Relaxed structures from a DFT study of Al substituting for Rh at the asymmetric 52.2° grain boundary (3 -4 0)/(2 -11 10) (Σ75) in CsCl-type RhAl

They can include metastable forms and reference structures, such as a clean host or a free molecule. Learned potentials proposed many of the starting structures, and made any amorphous part.

A form of the boundary (Al165Rh157), relaxed in r2SCAN:
322
Lattice="8.9356 0 0.007 -2.9785 14.8927 -0.0144 -3.4346 7.0603 32.9721" pbc="T T T"
Rh 0 0 0
Rh 2.979 14.893 0.002
Al -1.493 12.802 0.293
Al 1.484 12.8 0.292
Al 4.462 12.801 0.29
Rh -0.007 10.713 0.578
Rh 2.97 10.707 0.584
Rh 5.949 10.712 0.576
Al -1.494 8.628 0.885
Al 1.485 8.628 0.881
Al 4.461 8.624 0.885
Rh 5.959 6.548 1.206
Rh 0.001 6.561 1.2
Rh 2.978 6.555 1.206
Al 1.495 4.481 1.515
Al 4.473 4.481 1.521
Al 7.453 4.481 1.517
Rh 0.004 2.382 1.786
Rh 2.985 2.394 1.775
Rh 5.967 2.39 1.783
Al -1.491 15.187 2.068
Al 1.492 15.188 2.068
Al 4.476 15.186 2.067
Rh -0.006 13.098 2.358
Rh 2.975 13.096 2.36
Rh 5.948 13.103 2.354
Al -1.501 11.007 2.661
Al 1.475 11.008 2.664
Al 4.452 11.002 2.66
Rh -0.007 8.924 2.967
Rh 2.962 8.915 2.971
Rh 5.943 8.907 2.956
Al -1.477 6.841 3.338
Al 1.48 6.84 3.336
Al 4.46 6.841 3.341
Rh 0.009 4.774 3.583
Rh 2.982 4.773 3.593
Rh 5.97 4.776 3.599
Al 1.487 2.68 3.857
Al 4.491 2.683 3.856
Al 7.463 2.689 3.875
Rh 0 15.477 4.106
Rh 3.006 15.48 4.121
Rh -2.975 15.48 4.151
Al -1.517 13.391 4.458
Al 1.491 13.389 4.456
Al 4.469 13.383 4.467
Rh -0.02 11.308 4.718
Rh 2.947 11.294 4.721
Rh 5.929 11.29 4.687
Al -1.509 9.205 5.028
Al 1.454 9.202 5.069
Al 4.434 9.209 5.054
Rh -0.004 7.126 5.415
Rh 2.965 7.135 5.409
Rh 5.964 7.144 5.401
Al 4.486 5.072 5.736
Al 1.481 5.092 5.78
Al 7.495 5.086 5.789
Rh 2.991 2.949 5.86
Rh 0.026 2.979 5.927
Rh 6.003 2.984 5.92
Al 1.528 15.751 6.134
Al -1.54 15.741 6.294
Al 4.558 15.764 6.315
Rh -3.002 13.674 6.505
Rh -0.021 13.657 6.473
Rh 2.978 13.657 6.488
Al -1.528 11.624 6.782
Al 4.372 11.606 6.804
Al 1.419 11.614 6.871
Rh -0.087 9.473 7.096
Rh 2.894 9.464 7.128
Rh 5.921 9.512 7.058
Al 4.475 7.398 7.546
Al -1.512 7.448 7.734
Rh 3.023 5.31 7.792
Rh 5.986 5.383 7.82
Al 1.576 3.153 7.918
Al 4.469 3.217 7.907
Rh 0.058 5.333 7.981
Al 7.494 3.213 8.062
Rh 0.077 15.925 8.13
Al 1.558 7.428 8.163
Rh 2.99 16.003 8.16
Al 1.505 13.975 8.55
Al -1.353 13.702 8.667
Rh 5.753 12.014 8.838
Al 4.397 9.89 8.966
Al -1.525 10.27 9.028
Rh 2.829 11.971 9.021
Al 1.237 10.022 9.071
Al 4.45 14.185 9.058
Al -1.452 16.037 9.895
Rh 3.095 3.205 10.039
Al 4.634 5.245 10.048
Rh -3.809 16.606 9.987
Al 5.634 2.424 10.136
Al 0.606 3.864 10.232
Rh 7.146 4.505 10.29
Al -0.267 6.563 10.349
Rh 2.168 5.892 10.468
Rh 6.222 7.202 10.557
Al 3.746 7.887 10.798
Rh 1.299 8.517 10.97
Rh 5.369 9.98 11.112
Rh 0.297 11.249 11.121
Al -1.139 9.105 11.198
Al 2.831 10.625 11.186
Al -2.137 12.117 11.17
Al 1.817 13.355 11.339
Rh 4.294 12.736 11.378
Rh -0.664 14.145 11.481
Al -3.212 14.799 11.633
Rh 3.189 15.495 11.797
Al 0.734 16.246 11.798
Rh -1.753 16.962 12.087
Al -1.282 2.775 12.153
Rh 5.176 3.466 12.267
Al 2.706 4.175 12.312
Rh 0.227 4.838 12.509
Al 6.68 5.555 12.49
Rh 4.231 6.199 12.642
Al 1.773 6.87 12.762
Rh -0.709 7.525 12.943
Al 5.755 8.252 12.901
Rh 3.3 8.987 13.094
Al 0.802 9.684 13.129
Rh -1.669 10.392 13.268
Al 4.776 11.084 13.298
Rh 2.27 11.753 13.4
Al -0.196 12.457 13.39
Rh -2.683 13.148 13.56
Al 3.762 13.826 13.62
Rh 1.264 14.522 13.736
Al -1.197 15.206 13.82
Rh -3.69 15.928 13.983
Al 2.748 16.604 14.029
Rh 0.26 17.322 14.182
Al 0.753 3.139 14.338
Rh 7.199 3.825 14.432
Al 4.724 4.526 14.528
Rh 2.255 5.212 14.65
Al -0.228 5.889 14.786
Rh 6.221 6.594 14.845
Al 3.76 7.291 14.933
Rh 1.284 7.985 15.048
Al -1.205 8.684 15.132
Rh 5.262 9.376 15.225
Al 2.768 10.075 15.321
Rh 0.289 10.766 15.407
Al -2.198 11.471 15.484
Rh 4.253 12.153 15.567
Al 1.767 12.853 15.648
Rh -0.712 13.541 15.738
Al -3.19 14.234 15.837
Rh 3.26 14.926 15.929
Al 0.779 15.617 16.019
Rh -1.696 16.319 16.153
Al -4.183 17.013 16.248
Rh 2.265 17.711 16.347
Al -0.215 18.409 16.476
Rh 0.258 4.242 16.618
Al 6.705 4.94 16.716
Rh 4.218 5.634 16.811
Al 1.743 6.336 16.946
Rh -0.738 7.027 17.035
Al 5.713 7.719 17.128
Rh 3.235 8.412 17.227
Al 0.756 9.1 17.316
Rh -1.731 9.8 17.397
Al 4.721 10.482 17.481
Rh 2.234 11.187 17.558
Al -0.246 11.878 17.644
Rh -2.739 12.577 17.739
Al 3.727 13.269 17.832
Rh 1.238 13.968 17.917
Al -1.237 14.662 18.032
Rh -3.698 15.359 18.12
Al 2.75 16.064 18.179
Rh 0.268 16.741 18.315
Al -2.201 17.427 18.437
Rh -4.677 18.128 18.532
Al 1.769 18.814 18.627
Rh 2.262 4.631 18.782
Al -0.225 5.349 18.936
Rh 6.212 6.025 18.981
Al 3.719 6.747 19.145
Rh 1.258 7.431 19.228
Al -1.239 8.127 19.345
Rh 5.205 8.805 19.405
Al 2.719 9.496 19.574
Rh 0.253 10.2 19.564
Al -2.254 10.869 19.667
Rh 4.192 11.561 19.696
Al 1.721 12.269 19.836
Rh -0.777 12.966 19.87
Rh 3.232 14.428 20.022
Al -3.233 13.701 20.063
Al 0.749 15.083 20.203
Rh -1.709 15.754 20.323
Al -4.157 16.398 20.475
Rh 2.296 17.115 20.455
Al -0.183 17.778 20.653
Rh -2.654 18.487 20.697
Al 3.804 19.178 20.812
Rh 4.276 4.991 20.878
Al 1.789 5.707 21.167
Rh -0.667 6.458 21.168
Al 5.734 7.154 21.332
Rh 3.186 7.808 21.483
Al 0.706 8.598 21.626
Rh -1.771 9.217 21.587
Al 4.659 9.836 21.795
Rh 2.226 10.704 21.844
Al -0.308 11.328 21.779
Al 3.661 12.848 21.767
Rh -2.847 11.973 21.852
Rh 1.224 13.436 21.994
Al -1.224 14.066 22.167
Rh -3.699 14.751 22.408
Rh 0.355 16.061 22.496
Al 2.79 15.391 22.616
Rh -4.623 17.448 22.675
Al 1.917 18.09 22.732
Al -3.112 19.529 22.828
Al -2.112 16.708 22.917
Rh -0.572 18.748 22.926
Rh 6.331 5.347 22.978
Al 3.975 5.916 23.07
Al -1.928 7.768 23.906
Rh -0.306 9.982 23.943
Al 4.047 11.683 23.937
Al 1.286 11.931 23.894
Al -1.875 12.063 23.999
Rh -3.23 9.939 24.127
Al 3.876 8.251 24.298
Al 1.017 7.978 24.414
Rh -0.467 5.95 24.804
Rh 2.445 6.028 24.834
Al 0.965 14.525 24.802
Al -4.971 18.74 24.903
Rh 2.464 16.62 24.983
Al 0.946 18.8 25.047
Rh -3.464 16.571 25.144
Al -1.947 18.736 25.058
Al 4.035 14.505 25.23
Rh -0.5 16.643 25.172
Al -1.953 14.555 25.418
Rh -0.372 12.489 25.837
Rh -3.399 12.441 25.907
Rh 2.61 12.48 25.869
Al 1.103 10.339 26.093
Al -1.85 10.347 26.161
Al 4.05 10.329 26.182
Rh -0.456 8.296 26.477
Rh 2.543 8.297 26.492
Rh 5.525 8.279 26.46
Al -2.035 6.189 26.649
Al 4.063 6.212 26.67
Al 0.994 6.202 26.83
Rh -3.48 18.969 27.045
Rh 2.497 18.974 27.037
Rh -0.468 19.004 27.104
Al -4.972 16.867 27.176
Al -1.963 16.881 27.228
Al 1.042 16.861 27.184
Rh 2.527 14.827 27.55
Rh -3.442 14.809 27.563
Rh -0.442 14.818 27.556
Al -1.912 12.744 27.91
Al 4.031 12.748 27.937
Al 1.068 12.751 27.895
Rh 2.542 10.645 28.247
Rh -0.424 10.659 28.243
Rh -3.407 10.663 28.277
Al -1.946 8.57 28.498
Al 1.031 8.564 28.509
Al 4.04 8.562 28.507
Rh -0.483 6.473 28.844
Rh 5.497 6.473 28.814
Rh 2.522 6.476 28.858
Al -4.941 19.264 29.089
Al -1.969 19.27 29.109
Al 1.035 19.273 29.108
Rh -3.447 17.177 29.366
Rh -0.46 17.18 29.372
Rh 2.514 17.179 29.381
Al -1.938 15.112 29.624
Al 1.042 15.113 29.629
Al 3.999 15.112 29.627
Rh -3.421 13.046 30.009
Rh -0.44 13.038 29.993
Rh 2.529 13.029 29.998
Al 1.048 10.945 30.301
Al 4.024 10.946 30.304
Al -1.929 10.951 30.304
Rh -3.426 8.85 30.61
Rh -0.452 8.857 30.605
Rh 2.528 8.855 30.607
Al -1.953 6.767 30.898
Al 1.03 6.765 30.897
Al 4.013 6.766 30.897
Rh -3.445 19.563 31.182
Rh -0.462 19.559 31.19
Rh 2.519 19.571 31.178
Al -4.93 17.472 31.447
Al -1.951 17.472 31.443
Al 1.027 17.472 31.449
Rh -3.437 15.405 31.759
Rh -0.456 15.398 31.759
Rh 2.521 15.392 31.765
Al -1.939 13.329 32.079
Al 1.037 13.325 32.084
Al 4.016 13.325 32.08
Rh -3.427 11.241 32.389
Rh -0.448 11.246 32.381
Rh 2.529 11.24 32.386
Al -1.939 9.153 32.675
Al 1.038 9.153 32.672
Al 4.016 9.151 32.671
Rh -0.456 7.06 32.963

The guest in the perfect crystal (Al73Rh71), relaxed in r2SCAN:
144
Lattice="13.3204 0 0 6.6602 11.9142 0 2.6641 -5.9571 11.9884" pbc="T T T"
Rh 6.662 2.976 0.002
Rh 13.322 2.985 0.002
Rh 6.661 6.004 0.002
Rh 13.322 5.963 0.002
Al 6.662 8.938 0.002
Rh 13.322 8.938 0.002
Rh 6.663 11.871 0.002
Rh 13.322 11.912 0.002
Al 1.993 1.491 0.665
Al 8.659 1.491 0.669
Al 8.653 4.47 0.665
Al 15.318 4.47 0.669
Al 8.71 7.41 0.685
Al 15.322 7.454 0.672
Al 15.323 10.421 0.672
Al 8.711 10.465 0.686
Rh 4.01 0.011 1.339
Rh 10.652 0.009 1.337
Rh 3.998 2.979 1.332
Rh 10.66 2.982 1.333
Rh 10.67 5.95 1.339
Rh 17.311 5.953 1.337
Rh 10.666 8.938 1.338
Rh 17.36 8.938 1.313
Al 6.001 1.493 2.001
Al 12.658 1.491 1.992
Al 5.997 4.47 1.992
Al 12.661 4.468 2.001
Al 12.657 7.45 2.002
Al 12.657 10.425 2.001
Al 5.979 7.41 2.051
Al 19.299 10.466 2.051
Rh 7.972 8.938 2.625
Rh 7.992 -0.001 2.667
Rh 14.657 0.01 2.673
Rh 7.994 2.979 2.664
Rh 14.653 2.982 2.665
Rh 7.996 5.952 2.673
Rh 14.652 5.962 2.668
Rh 14.65 8.938 2.669
Al 3.325 -1.493 3.335
Al 9.989 -1.492 3.327
Al 3.332 1.493 3.334
Al 9.989 1.493 3.332
Al 9.992 4.468 3.334
Al 16.649 4.468 3.331
Al 9.985 7.454 3.335
Al 16.65 7.454 3.327
Rh 5.329 0.002 3.998
Rh 11.985 0.012 4.011
Rh 5.327 2.981 3.994
Rh 11.99 2.981 3.998
Rh 18.645 5.949 4.011
Rh 11.989 5.959 3.999
Rh 11.985 8.938 4.002
Rh 18.646 8.937 4.007
Al 7.326 -1.487 4.665
Al 13.993 -1.492 4.662
Al 7.326 1.491 4.662
Al 13.99 1.493 4.667
Al 7.328 4.467 4.664
Al 13.987 4.471 4.664
Al 13.986 7.448 4.665
Al 7.333 7.454 4.661
Rh 2.667 0.001 5.332
Rh 9.325 0.002 5.33
Rh 9.323 2.98 5.329
Rh 15.985 2.981 5.329
Rh 9.326 5.96 5.331
Rh 15.985 5.96 5.33
Rh 9.327 8.938 5.336
Rh 15.983 8.937 5.33
Al 4.664 -1.487 5.998
Al 11.325 -1.492 5.993
Al 4.664 1.491 5.994
Al 11.323 1.496 5.999
Al 11.325 4.469 5.993
Al 17.983 4.466 6
Al 17.983 7.449 5.999
Al 11.326 7.453 5.992
Rh 6.663 -2.977 6.663
Rh 13.324 -2.976 6.663
Rh 6.661 0.003 6.66
Rh 13.323 0.002 6.662
Rh 6.661 2.98 6.656
Rh 13.325 2.981 6.662
Rh 6.662 5.958 6.661
Rh 13.323 5.958 6.662
Al 8.658 -1.489 7.326
Al 15.322 -1.487 7.33
Al 8.655 1.496 7.331
Al 15.322 1.491 7.327
Al 8.655 4.464 7.331
Al 15.322 4.47 7.327
Al 15.321 7.448 7.328
Al 8.66 7.451 7.328
Rh 4.001 -2.977 7.998
Rh 10.658 -2.977 7.994
Rh 3.999 0.002 7.994
Rh 10.663 -0.008 7.981
Rh 10.662 2.981 7.985
Rh 17.322 2.98 7.99
Rh 10.663 5.969 7.981
Rh 17.319 5.959 7.993
Al 5.995 -1.489 8.658
Al 12.659 -1.489 8.66
Al 6.002 1.497 8.657
Al 12.658 1.496 8.665
Al 12.658 4.464 8.665
Al 19.323 4.464 8.657
Al 12.659 7.45 8.661
Al 19.316 7.45 8.658
Rh 7.994 -2.978 9.327
Rh 14.654 -2.975 9.328
Rh 7.991 -0.006 9.319
Rh 14.656 0.005 9.325
Rh 14.658 2.981 9.323
Rh 14.656 5.957 9.324
Rh 21.312 5.966 9.319
Rh 8.015 2.98 9.367
Al 10.009 1.453 9.941
Al 10.008 4.508 9.941
Al 3.331 -4.466 10
Al 9.987 -4.464 9.991
Al 9.99 -1.487 10
Al 16.647 -1.489 9.991
Al 16.651 1.493 9.991
Al 16.651 4.468 9.99
Rh 5.329 -2.975 10.66
Rh 11.988 -2.978 10.659
Rh 11.996 -0.005 10.655
Rh 18.637 -0.007 10.653
Rh 11.948 2.98 10.679
Rh 18.642 2.981 10.654
Rh 11.997 5.965 10.655
Rh 18.638 5.968 10.653
Al 7.33 -4.466 11.323
Al 13.995 -4.466 11.327
Al 7.334 -1.487 11.327
Al 13.989 -1.488 11.323
Al 7.277 1.453 11.307
Al 13.985 1.497 11.32
Al 13.986 4.464 11.32
Al 20.598 4.508 11.307
